Relaxed structures from a DFT study of interstitial H in amorphous InGaZnO4 of low density (4.75 g/cm³)

They can include metastable forms and reference structures, such as a clean host or a free molecule. Learned potentials proposed many of the starting structures, and made any amorphous part.

A periodic cell (Ga24HIn24O96Zn24, charge -1), relaxed in HSE06:
169
Lattice="13.7735 0 0 0 13.7735 0 0 0 13.7735" pbc="T T T"
O 11.71 0.217 0.182
Ga 12.932 1.583 0.236
O 3.502 9.588 0.174
Ga 2.026 11.028 0.304
O 2.446 6.992 0.399
O 8.774 2.399 0.529
O 5.691 7.674 0.481
O 0.606 12.343 0.49
O 9.994 5.527 0.61
In 10.591 9.019 0.6
O 5.567 2.677 0.674
Zn 4.541 0.942 0.753
Ga 2.515 5.178 0.78
Zn 12.438 12.188 0.793
Ga 7.487 7.212 0.92
Zn 6.829 12.658 0.887
O 6.74 10.794 0.958
O 2.707 0.693 1.089
O 12.453 4.981 1.421
O 7.309 5.391 1.472
O 8.613 13.515 1.465
In 3.921 7.818 1.682
In 7.379 1.625 1.812
Zn 5.606 4.274 1.902
O 4.021 5.343 1.929
O 13.239 2.075 1.967
O 2.68 11.623 1.961
O 5.859 0.242 2.126
Ga 11.001 5.918 2.111
O 1.504 4.53 2.225
O 11.157 7.725 2.227
O 9.806 10.212 2.187
Ga 13.569 3.87 2.393
Zn 7.696 10.017 2.409
O 7.722 8.052 2.617
O 11.739 12.653 2.561
In 9.785 12.226 2.909
In 2.386 13.58 2.92
O 4.772 9.418 2.973
Zn 12.725 0.425 3.114
O 7.049 3.217 3.076
Zn 8.207 4.833 3.198
Ga 3.738 10.9 3.225
Zn 10.14 8.712 3.437
O 10.097 5.116 3.512
O 2.986 7.454 3.484
In 2.686 5.436 3.74
O 3.676 1.363 3.756
Ga 5.19 0.312 3.869
O 0.661 13.69 3.897
O 8.087 11.159 3.999
O 4.153 12.56 4.037
O 13.026 4.158 4.108
Ga 7.614 7.568 4.411
O 7.184 5.83 4.531
O 9.596 2.333 4.574
O 6.753 0.602 4.712
In 11.111 3.726 4.68
O 4.025 4.091 4.658
Zn 7.65 2.377 4.823
O 2.868 10.395 4.796
O 9.678 13.153 4.826
O 12.207 1.208 4.885
In 4.035 8.632 4.864
O 9.222 8.354 4.986
Zn 7.767 12.825 5.104
Ga 3.275 2.496 5.179
Ga 10.481 0.886 5.369
O 1.503 5.708 5.441
O 1.475 2.554 5.548
O 6.615 8.678 5.539
In 5.674 4.916 5.657
In 0.364 0.759 5.785
O 4.533 6.766 5.802
In 8.266 10.017 5.86
Zn 3.121 11.917 5.882
In 0.257 4.205 6.043
O 6.79 3.292 6.209
O 1.897 13.314 6.523
O 4.126 1.637 6.559
O 11.975 3.847 6.567
H 4.247 9.12 6.647
Zn 2.845 6.291 6.67
O 7.427 11.768 6.71
O 10.356 1.378 7.172
Zn 5.864 2.045 7.294
In 5.748 7.81 7.277
O 4.329 12.632 7.343
Ga 3.2 0.355 7.522
O 13.387 1.468 7.65
Ga 11.804 2.416 7.736
O 3.403 4.683 7.687
O 5.909 5.534 7.663
O 9.352 9.871 7.651
O 6.906 0.501 7.752
Ga 6.096 12.629 7.76
Zn 8.739 0.842 8.031
O 0.629 4.231 8.214
O 7.66 7.421 8.221
O 2.238 7.053 8.418
In 8.605 11.348 8.839
Zn 0.974 2.187 8.857
Ga 7.201 5.839 8.926
O 2.63 1.212 9.016
Ga 4.734 4.577 8.982
Ga 2.079 5.163 8.952
Zn 9.033 8.483 8.984
O 5.096 8.704 9.018
O 5.572 2.882 9.149
O 12.687 6.789 9.205
O 6.59 11.685 9.237
O 9.521 13.101 9.183
O 11.633 3.174 9.431
O 8.254 4.533 9.658
In 0.601 7.833 9.726
Zn 3.483 8.034 9.698
O 8.541 1.866 9.819
In 13.13 4.758 9.895
Ga 7.138 3.077 10.124
O 3.271 4.306 10.199
O 5.825 5.622 10.178
Zn 3.998 1.579 10.301
O 8.312 9.852 10.344
In 6.126 9.969 10.271
Zn 10.037 3.057 10.507
O 0.365 2.822 10.609
O 1.208 5.841 10.576
O 9.587 7.425 10.607
O 2.055 8.973 10.604
O 5.057 0.014 10.742
Ga 9.349 0.321 10.664
O 12.974 9.089 10.865
In 11.645 7.459 10.975
Zn 12.487 2.03 11.189
Zn 8.954 5.693 11.194
O 10.737 1.206 11.427
O 12.067 5.506 11.489
O 3.643 7.043 11.516
Ga 2.833 5.331 11.681
O 6.571 2.661 11.826
O 6.381 8.527 11.815
O 5.138 10.935 11.829
Zn 6.569 0.621 11.869
Zn 8.385 8.549 11.869
O 9.7 4.125 12.046
Ga 4.481 12.618 12.043
O 3.578 2.118 12.143
Zn 1.645 2.693 12.139
In 5.647 6.538 12.1
O 8.386 13.725 12.163
O 7.59 5.969 12.612
In 2.363 8.394 12.595
Ga 4.987 3.162 12.718
Ga 12.956 9.54 12.67
O 4.503 4.903 12.784
O 2.787 12.373 12.772
O 0.622 1.184 12.908
O 12.296 2.89 12.951
O 1.873 4.441 13.01
O 11.827 8.037 13.018
In 11.555 4.733 13.257
O 5.583 13.476 13.347
O 0.897 9.682 13.354
In 5.582 9.704 13.464
In 9.787 0.714 13.567
O 11.804 10.631 13.61
Ga 1.685 13.656 13.566
In 8.388 4.344 13.701
O 8.665 8.37 13.763

A periodic cell (Ga24HIn24O96Zn24, charge -1), relaxed in r2SCAN:
169
Lattice="13.7735 0 0 0 13.7735 0 0 0 13.7735" pbc="T T T"
O 8.651 8.311 0.027
O 11.757 0.201 0.171
Ga 12.986 1.561 0.212
O 3.552 9.541 0.192
O 2.473 6.941 0.31
Ga 2.063 10.993 0.375
O 8.8 2.41 0.507
O 5.749 7.66 0.471
O 9.967 5.502 0.584
In 10.585 9.046 0.625
O 0.648 12.327 0.569
O 5.561 2.657 0.689
Ga 2.56 5.115 0.7
Zn 4.57 0.897 0.753
Zn 12.458 12.194 0.849
O 6.755 10.779 0.93
Zn 6.885 12.637 0.862
O 2.74 0.653 1.096
Ga 7.509 7.269 1.087
O 12.414 4.984 1.44
O 7.3 5.406 1.407
O 8.617 13.523 1.435
In 3.958 7.763 1.574
In 7.392 1.622 1.776
O 13.276 2.079 1.949
O 4.027 5.325 1.896
Zn 5.621 4.273 1.951
O 5.877 0.215 2.145
Ga 10.927 5.907 2.113
O 2.67 11.526 2.079
O 1.513 4.544 2.175
O 9.825 10.245 2.168
O 10.989 7.705 2.268
Ga 13.576 3.886 2.362
O 11.706 12.694 2.574
Zn 7.091 9.996 2.655
O 7.696 8.084 2.789
O 5.021 9.542 2.881
In 9.73 12.188 2.865
In 2.37 13.576 2.933
Zn 12.695 0.462 3.08
O 7.027 3.209 3.054
Zn 8.148 4.852 3.16
Zn 9.791 8.715 3.338
Ga 3.871 10.927 3.281
O 3.178 7.483 3.447
O 10.024 5.071 3.52
O 3.659 1.424 3.734
In 2.7 5.457 3.682
Ga 5.181 0.387 3.869
O 0.618 13.682 3.882
O 7.927 11.203 3.969
O 13.03 4.176 4.08
O 4.144 12.617 4.064
O 6.782 5.853 4.175
O 9.569 2.267 4.511
In 11.116 3.648 4.625
O 4.033 4.164 4.695
Ga 7.566 7.449 4.692
In 4.411 8.571 4.729
O 6.709 0.664 4.782
O 12.18 1.265 4.849
Zn 7.656 2.414 4.801
O 9.654 13.088 4.822
O 3.293 10.296 4.973
O 9.14 8.41 5.053
Zn 7.723 12.878 5.09
Ga 3.282 2.55 5.176
Ga 10.462 0.835 5.331
O 1.514 5.754 5.383
O 1.478 2.584 5.529
O 6.418 8.881 5.529
In 5.684 4.962 5.712
In 0.374 0.777 5.758
In 8.226 10.101 5.846
Zn 3.257 11.952 5.91
In 0.246 4.24 6.006
O 4.524 6.966 6.027
O 6.841 3.337 6.212
H 7.555 6.811 6.31
O 4.158 1.679 6.535
O 11.962 3.842 6.533
O 1.966 13.333 6.454
Zn 2.811 6.331 6.65
O 7.467 11.838 6.731
O 10.364 1.35 7.137
Zn 5.915 2.042 7.247
In 6.045 7.717 7.357
O 4.371 12.68 7.387
Ga 3.226 0.4 7.502
O 13.398 1.461 7.622
O 3.389 4.682 7.646
Ga 11.805 2.407 7.697
O 9.23 9.78 7.696
O 6.931 0.525 7.792
O 5.921 5.468 7.761
Ga 6.134 12.653 7.816
Zn 8.77 0.817 8.018
O 0.605 4.245 8.177
O 2.222 7.059 8.394
Zn 0.977 2.201 8.827
O 7.517 7.45 8.845
O 5.006 8.84 8.771
Ga 2.061 5.165 8.917
In 8.632 11.317 8.912
O 2.631 1.232 8.999
Ga 4.681 4.461 8.977
O 5.536 2.771 9.144
Ga 7.155 5.72 9.116
Zn 9.102 8.469 9.098
O 12.688 6.813 9.218
O 9.57 13.079 9.174
O 6.609 11.669 9.27
O 11.62 3.156 9.399
Zn 3.526 8.026 9.621
O 8.302 4.418 9.657
In 0.624 7.852 9.724
O 8.522 1.805 9.825
In 13.111 4.759 9.88
Ga 7.103 3.015 10.14
O 3.192 4.227 10.17
In 6.138 9.881 10.202
Zn 4.024 1.554 10.283
O 5.779 5.322 10.294
Zn 10.007 3.03 10.447
O 8.336 9.85 10.444
O 0.35 2.808 10.575
O 1.205 5.851 10.556
O 2.128 8.997 10.553
Ga 9.351 0.284 10.667
O 9.671 7.417 10.672
O 5.065 13.752 10.734
O 13.053 9.096 10.927
In 11.716 7.469 11.049
Zn 9.094 5.645 11.144
Zn 12.466 2.03 11.157
O 10.745 1.181 11.426
O 3.677 7 11.428
O 12.081 5.489 11.504
Ga 2.797 5.307 11.64
O 6.347 8.454 11.758
O 5.118 10.875 11.759
Zn 6.58 0.578 11.866
O 6.565 2.615 11.857
Zn 8.354 8.432 11.904
O 9.752 4.062 12.027
Ga 4.499 12.568 12.03
O 3.576 2.074 12.131
Zn 1.65 2.654 12.081
In 5.651 6.458 12.129
O 8.392 13.688 12.171
O 7.624 5.897 12.427
In 2.412 8.398 12.535
Ga 4.97 3.127 12.733
Ga 13.003 9.545 12.738
O 4.428 4.868 12.837
O 2.825 12.311 12.821
O 0.665 1.136 12.877
O 12.359 2.874 12.929
O 1.82 4.4 12.96
O 11.877 8.042 13.092
In 11.548 4.689 13.269
O 5.599 13.429 13.345
O 0.957 9.661 13.39
In 5.63 9.692 13.405
In 9.828 0.724 13.548
In 8.36 4.344 13.632
O 11.85 10.655 13.638
Ga 1.716 13.617 13.568

A periodic cell (Ga24HIn24O96Zn24, charge -1), relaxed in HSE06:
169
Lattice="13.7735 0 0 0 13.7735 0 0 0 13.7735" pbc="T T T"
O 8.663 8.304 0.03
O 11.734 0.215 0.169
Ga 12.97 1.563 0.238
O 3.542 9.531 0.191
O 2.445 6.953 0.327
Ga 2.04 10.988 0.377
O 8.769 2.413 0.455
O 5.741 7.679 0.491
O 9.998 5.485 0.594
In 10.588 9.053 0.63
O 0.632 12.317 0.551
Zn 4.56 0.902 0.733
O 5.558 2.661 0.66
Ga 2.498 5.136 0.735
Zn 12.438 12.192 0.831
O 6.735 10.774 0.932
Zn 6.881 12.633 0.863
O 2.738 0.626 1.1
Ga 7.499 7.297 1.097
O 7.312 5.425 1.381
O 8.609 13.537 1.431
O 12.421 4.988 1.46
In 3.946 7.756 1.565
In 7.368 1.637 1.725
Zn 5.625 4.294 1.89
O 3.999 5.309 1.884
O 13.266 2.077 1.969
O 5.872 0.235 2.13
Ga 10.942 5.922 2.12
O 2.639 11.515 2.083
O 1.482 4.56 2.211
O 9.858 10.262 2.17
O 10.996 7.716 2.267
Ga 13.552 3.877 2.399
O 11.704 12.697 2.562
Zn 7.068 10.006 2.669
O 7.696 8.098 2.794
O 5.001 9.559 2.901
In 9.742 12.198 2.867
In 2.377 13.576 2.938
O 7.055 3.206 3.018
Zn 12.716 0.435 3.12
Zn 8.141 4.867 3.14
Zn 9.808 8.738 3.346
Ga 3.833 10.924 3.288
O 3.202 7.469 3.44
O 10.018 5.114 3.53
O 3.66 1.421 3.745
In 2.698 5.461 3.695
Ga 5.178 0.381 3.854
O 0.652 13.676 3.905
O 7.952 11.194 3.974
O 4.128 12.617 4.05
O 13.002 4.162 4.113
O 6.774 5.864 4.152
O 9.606 2.308 4.561
In 11.08 3.736 4.683
O 4.013 4.17 4.714
Ga 7.564 7.455 4.691
In 4.407 8.58 4.726
O 6.702 0.649 4.765
Zn 7.664 2.394 4.765
O 9.649 13.134 4.792
O 12.216 1.192 4.897
O 3.276 10.289 4.979
O 9.136 8.418 5.053
Zn 7.733 12.872 5.083
Ga 3.276 2.545 5.184
Ga 10.485 0.852 5.347
O 1.505 5.743 5.386
O 1.473 2.574 5.544
O 6.416 8.88 5.54
In 5.696 4.959 5.675
In 0.382 0.759 5.784
In 8.225 10.096 5.852
Zn 3.241 11.937 5.928
In 0.252 4.228 6.022
O 4.506 6.992 6.026
O 6.826 3.323 6.162
H 7.547 6.785 6.281
O 4.141 1.675 6.547
O 1.955 13.313 6.49
O 11.968 3.846 6.559
Zn 2.795 6.346 6.657
O 7.461 11.83 6.718
O 10.379 1.344 7.156
Zn 5.918 2.037 7.224
In 6.026 7.712 7.349
O 4.379 12.674 7.385
Ga 3.228 0.386 7.511
O 13.405 1.461 7.641
Ga 11.816 2.403 7.718
O 3.379 4.713 7.662
O 5.92 5.457 7.706
O 9.252 9.801 7.688
O 6.939 0.519 7.784
Ga 6.144 12.647 7.808
Zn 8.783 0.797 8.033
O 0.61 4.25 8.192
O 2.202 7.077 8.402
O 7.564 7.413 8.748
Zn 0.981 2.194 8.849
O 5.032 8.813 8.804
Ga 2.06 5.177 8.933
In 8.637 11.303 8.917
O 2.632 1.213 9.006
Ga 4.682 4.474 8.964
Ga 7.161 5.701 9.045
O 5.551 2.795 9.119
Zn 9.11 8.46 9.074
O 12.688 6.799 9.237
O 9.57 13.054 9.191
O 6.62 11.649 9.252
O 11.637 3.161 9.416
O 8.281 4.406 9.641
Zn 3.509 8.04 9.627
In 0.614 7.845 9.731
O 8.543 1.791 9.83
In 13.127 4.757 9.896
Ga 7.115 2.984 10.11
O 3.208 4.244 10.173
O 5.765 5.413 10.223
In 6.141 9.887 10.215
Zn 4.014 1.527 10.295
O 8.329 9.833 10.424
Zn 10.025 3.009 10.471
O 0.362 2.811 10.594
O 1.221 5.855 10.564
O 2.103 8.987 10.569
Ga 9.371 0.27 10.674
O 9.684 7.414 10.662
O 5.054 13.726 10.737
O 13.036 9.084 10.921
Zn 9.072 5.643 11.105
In 11.717 7.455 11.06
Zn 12.485 2.026 11.183
O 10.751 1.18 11.426
O 12.159 5.506 11.546
O 3.675 7.021 11.456
Ga 2.832 5.314 11.648
O 6.548 2.586 11.81
O 6.357 8.464 11.774
O 5.118 10.867 11.766
Zn 6.579 0.554 11.858
Zn 8.367 8.43 11.903
O 9.783 4.098 12.013
Ga 4.488 12.553 12.036
O 3.58 2.075 12.134
Zn 1.652 2.657 12.107
In 5.668 6.468 12.082
O 8.404 13.678 12.168
O 7.62 5.877 12.4
In 2.399 8.398 12.544
Ga 4.981 3.132 12.702
Ga 12.991 9.547 12.726
O 4.482 4.875 12.784
O 2.814 12.307 12.824
O 0.657 1.144 12.911
O 12.35 2.874 12.953
O 1.862 4.407 12.97
O 11.863 8.054 13.089
In 11.577 4.699 13.278
O 5.593 13.419 13.34
O 0.943 9.655 13.386
In 5.615 9.69 13.413
In 9.812 0.72 13.553
In 8.399 4.372 13.62
O 11.833 10.655 13.614
Ga 1.701 13.608 13.574

A periodic cell (Ga24HIn24O96Zn24, charge -1), relaxed in r2SCAN:
169
Lattice="13.7735 0 0 0 13.7735 0 0 0 13.7735" pbc="T T T"
O 11.783 0.165 0.081
Ga 12.962 1.568 0.217
O 3.528 9.546 0.154
O 8.792 2.346 0.45
O 2.387 6.936 0.432
O 5.726 7.659 0.364
Ga 2.051 10.946 0.407
O 9.976 5.452 0.604
In 10.623 8.97 0.616
O 0.647 12.287 0.587
O 5.571 2.61 0.679
Zn 4.554 0.9 0.83
Ga 2.507 5.133 0.823
Ga 7.537 7.161 0.828
Zn 12.447 12.147 0.798
O 6.739 10.75 0.855
Zn 6.859 12.6 0.875
O 2.735 0.592 1.133
O 12.479 4.964 1.401
O 7.31 5.339 1.442
O 8.626 13.465 1.399
In 3.988 7.774 1.571
In 7.443 1.556 1.794
O 13.275 2.067 1.945
O 4.084 5.352 1.887
Zn 5.623 4.219 1.957
O 5.896 0.16 2.141
Ga 10.986 5.843 2.122
O 2.636 11.424 2.13
O 9.987 10.179 2.198
O 1.565 4.529 2.301
O 11.053 7.641 2.262
Ga 13.623 3.876 2.377
O 7.71 8.027 2.539
O 11.699 12.707 2.503
Zn 7.046 9.928 2.588
O 5.039 9.473 2.852
In 9.76 12.109 2.852
O 7.049 3.145 3.039
In 2.374 13.462 2.962
Zn 12.713 0.436 3.063
Zn 8.233 4.749 3.143
Ga 3.854 10.79 3.314
O 3.102 7.587 3.387
Zn 9.948 8.695 3.393
O 10.107 4.961 3.489
O 3.669 1.279 3.742
In 2.844 5.546 3.804
Ga 5.198 0.261 3.882
O 7.968 11.054 3.933
O 0.608 13.615 3.881
O 13.036 4.121 4.076
O 4.161 12.494 4.067
Ga 7.57 7.487 4.334
O 9.57 2.171 4.43
O 7.157 5.75 4.423
In 11.145 3.536 4.616
O 4.106 4 4.552
O 6.743 0.517 4.77
O 12.179 1.221 4.837
Zn 7.66 2.298 4.78
In 4.471 8.444 4.801
O 9.684 12.996 4.803
O 9.139 8.257 5.007
O 3.347 10.182 5.031
Zn 7.756 12.711 5.001
Ga 3.291 2.473 5.133
Ga 10.457 0.764 5.292
O 6.494 8.664 5.292
O 1.51 5.713 5.424
O 1.49 2.503 5.53
O 4.343 6.562 5.563
In 5.697 4.909 5.652
In 0.376 0.71 5.755
In 8.127 9.885 5.897
Zn 3.249 11.856 5.921
In 0.274 4.186 5.98
O 6.815 3.224 6.14
O 4.143 1.626 6.538
O 11.991 3.782 6.52
O 1.961 13.253 6.457
Zn 2.84 6.295 6.695
O 7.447 11.739 6.684
O 10.343 1.364 7.075
Zn 5.871 2.059 7.268
O 4.378 12.634 7.357
Ga 3.216 0.343 7.493
O 13.375 1.356 7.628
O 3.376 4.582 7.609
O 6.029 5.31 7.641
O 9.335 9.873 7.643
Ga 11.814 2.356 7.678
Ga 6.156 12.631 7.681
O 6.89 0.534 7.828
Zn 8.716 0.941 7.938
O 0.622 4.128 8.179
O 2.305 6.931 8.462
O 7.278 8.019 8.75
Zn 0.954 2.103 8.816
Ga 4.743 4.598 8.843
In 8.638 11.416 8.824
Ga 2.087 5.017 8.92
Ga 6.839 6.311 8.893
O 2.647 1.193 8.996
Zn 9.089 8.561 9.037
O 4.471 9.319 9.069
O 9.512 13.213 9.098
O 5.55 2.893 9.18
O 12.75 6.734 9.184
O 6.579 11.773 9.26
O 11.663 3.12 9.381
O 8.585 2.047 9.735
In 0.695 7.731 9.726
Zn 3.759 7.667 9.692
In 2.991 10.781 9.7
O 7.819 4.916 9.767
In 13.142 4.691 9.861
O 5.268 6.139 9.934
In 6.245 9.755 9.973
Ga 7.157 3.211 10.09
H 5.655 13.068 10.119
Zn 3.953 1.97 10.156
O 3.288 4.128 10.166
O 8.417 10.016 10.41
Zn 10.135 3.085 10.535
Ga 9.319 0.423 10.58
O 0.404 2.727 10.597
O 1.252 5.711 10.567
O 9.65 7.488 10.59
O 2.132 8.934 10.59
O 5.182 13.708 10.709
O 13.083 9.015 10.878
In 11.701 7.419 10.966
Zn 12.522 1.971 11.174
Zn 8.884 5.806 11.154
O 10.739 1.229 11.388
O 12.105 5.45 11.466
O 3.548 6.972 11.631
O 5.095 10.896 11.649
Ga 2.856 5.207 11.67
O 6.421 8.503 11.688
O 6.625 2.684 11.809
Zn 8.44 8.676 11.849
Zn 6.63 0.71 11.971
O 9.662 4.202 11.955
O 3.657 1.988 12.085
Zn 1.693 2.593 12.124
In 5.62 6.55 12.094
Ga 4.508 12.55 12.108
O 8.404 13.745 12.089
O 7.554 5.983 12.628
In 2.312 8.332 12.626
Ga 5.014 3.082 12.731
O 4.568 4.82 12.656
Ga 12.975 9.498 12.676
O 2.829 12.304 12.85
O 0.664 1.125 12.912
O 12.303 2.862 12.921
O 1.951 4.311 13.044
O 11.876 7.978 13.03
In 11.557 4.721 13.247
In 5.601 9.698 13.296
O 5.601 13.483 13.328
O 0.904 9.657 13.392
In 9.843 0.663 13.517
In 8.358 4.296 13.641
O 11.83 10.614 13.578
Ga 1.697 13.59 13.604
O 8.718 8.331 13.694

A periodic cell (Ga24HIn24O96Zn24, charge -1), relaxed in HSE06:
169
Lattice="13.7735 0 0 0 13.7735 0 0 0 13.7735" pbc="T T T"
O 11.758 0.179 0.079
Ga 12.953 1.562 0.231
O 3.526 9.533 0.156
O 8.768 2.363 0.409
O 2.379 6.942 0.433
O 5.723 7.657 0.382
Ga 2.033 10.933 0.406
O 10.026 5.441 0.604
In 10.623 8.978 0.628
O 0.635 12.271 0.56
O 5.566 2.613 0.654
Zn 4.548 0.897 0.81
Ga 2.49 5.141 0.825
Zn 12.431 12.147 0.784
Ga 7.526 7.199 0.87
O 6.723 10.752 0.873
Zn 6.865 12.603 0.865
O 2.735 0.56 1.13
O 12.499 4.968 1.416
O 7.338 5.367 1.423
O 8.621 13.489 1.393
In 3.973 7.769 1.565
In 7.412 1.579 1.737
Zn 5.639 4.243 1.897
O 4.072 5.343 1.873
O 13.274 2.063 1.952
O 5.893 0.18 2.126
Ga 11.013 5.856 2.124
O 2.605 11.412 2.132
O 10.029 10.194 2.217
O 1.554 4.535 2.303
O 11.069 7.652 2.265
Ga 13.618 3.865 2.396
O 11.697 12.716 2.492
O 7.699 8.049 2.562
Zn 7.026 9.947 2.617
O 5.015 9.482 2.863
In 9.773 12.122 2.858
O 7.078 3.154 2.998
In 2.379 13.462 2.962
Zn 12.728 0.42 3.093
Zn 8.23 4.775 3.144
Ga 3.82 10.786 3.317
O 3.128 7.563 3.386
Zn 10.012 8.721 3.426
O 10.112 5.001 3.493
O 3.667 1.282 3.746
In 2.824 5.541 3.797
Ga 5.192 0.261 3.863
O 7.99 11.068 3.937
O 0.635 13.611 3.896
O 4.143 12.497 4.046
O 13.023 4.105 4.092
O 7.162 5.775 4.433
Ga 7.588 7.508 4.35
O 9.595 2.22 4.491
O 4.072 4.024 4.577
O 6.734 0.519 4.747
Zn 7.653 2.301 4.747
In 11.123 3.607 4.654
In 4.48 8.451 4.797
O 9.683 13.043 4.779
O 12.206 1.177 4.869
O 9.15 8.285 5.016
O 3.343 10.175 5.035
Zn 7.768 12.728 5.008
Ga 3.283 2.474 5.135
Ga 10.477 0.788 5.31
O 6.503 8.691 5.284
O 1.495 5.706 5.413
O 1.482 2.496 5.534
In 5.687 4.934 5.64
O 4.352 6.597 5.592
In 0.38 0.699 5.77
In 8.13 9.906 5.896
Zn 3.239 11.847 5.933
In 0.278 4.176 5.987
O 6.774 3.23 6.087
O 4.122 1.627 6.542
O 11.997 3.789 6.534
O 1.95 13.24 6.479
Zn 2.821 6.305 6.682
O 7.44 11.743 6.675
O 10.359 1.355 7.1
Zn 5.87 2.052 7.232
O 4.385 12.64 7.348
Ga 3.213 0.335 7.495
O 13.376 1.358 7.634
O 3.366 4.606 7.612
O 6.028 5.303 7.626
O 9.319 9.882 7.646
Ga 11.821 2.36 7.69
Ga 6.161 12.631 7.682
O 6.899 0.531 7.799
Zn 8.73 0.921 7.961
O 0.621 4.134 8.184
O 2.284 6.944 8.456
Zn 0.947 2.096 8.829
Ga 4.741 4.602 8.826
O 7.279 7.997 8.772
In 8.632 11.397 8.845
Ga 2.082 5.03 8.918
Ga 6.834 6.295 8.881
O 2.642 1.183 8.994
Zn 9.082 8.553 9.035
O 4.471 9.32 9.104
O 9.503 13.185 9.119
O 5.542 2.897 9.153
O 12.744 6.724 9.199
O 6.581 11.754 9.249
O 11.673 3.133 9.389
In 2.928 10.755 9.64
O 8.585 2.029 9.743
O 7.815 4.888 9.734
In 0.682 7.72 9.728
Zn 3.745 7.664 9.693
In 13.15 4.691 9.868
O 5.266 6.131 9.924
In 6.234 9.756 10.008
Zn 3.925 2.012 10.138
Ga 7.147 3.19 10.065
H 5.657 12.992 10.131
O 3.289 4.132 10.155
O 8.401 10.003 10.415
Zn 10.131 3.07 10.535
Ga 9.334 0.408 10.591
O 0.406 2.73 10.606
O 1.266 5.713 10.561
O 9.667 7.48 10.59
O 2.111 8.911 10.596
O 5.186 13.64 10.704
O 13.069 9.002 10.881
In 11.704 7.409 10.982
Zn 8.879 5.787 11.112
Zn 12.529 1.97 11.188
O 10.743 1.229 11.383
O 12.186 5.471 11.504
O 3.561 6.973 11.642
Ga 2.873 5.208 11.663
O 6.42 8.494 11.712
O 5.139 10.886 11.69
O 6.597 2.641 11.762
Zn 6.622 0.672 11.937
O 9.706 4.227 11.943
Zn 8.439 8.642 11.851
O 3.654 1.995 12.071
Zn 1.687 2.593 12.142
In 5.631 6.543 12.083
Ga 4.508 12.524 12.116
O 8.414 13.741 12.092
O 4.589 4.815 12.628
O 7.552 5.952 12.581
In 2.317 8.329 12.624
Ga 5.021 3.077 12.7
Ga 12.968 9.493 12.675
O 2.825 12.29 12.846
O 0.662 1.121 12.934
O 12.305 2.858 12.936
O 1.973 4.319 13.04
O 11.859 7.99 13.035
In 11.602 4.725 13.253
In 5.603 9.687 13.321
O 5.595 13.477 13.322
O 0.902 9.639 13.385
In 9.826 0.672 13.523
In 8.413 4.338 13.63
O 11.82 10.608 13.568
Ga 1.69 13.571 13.599
O 8.723 8.318 13.711
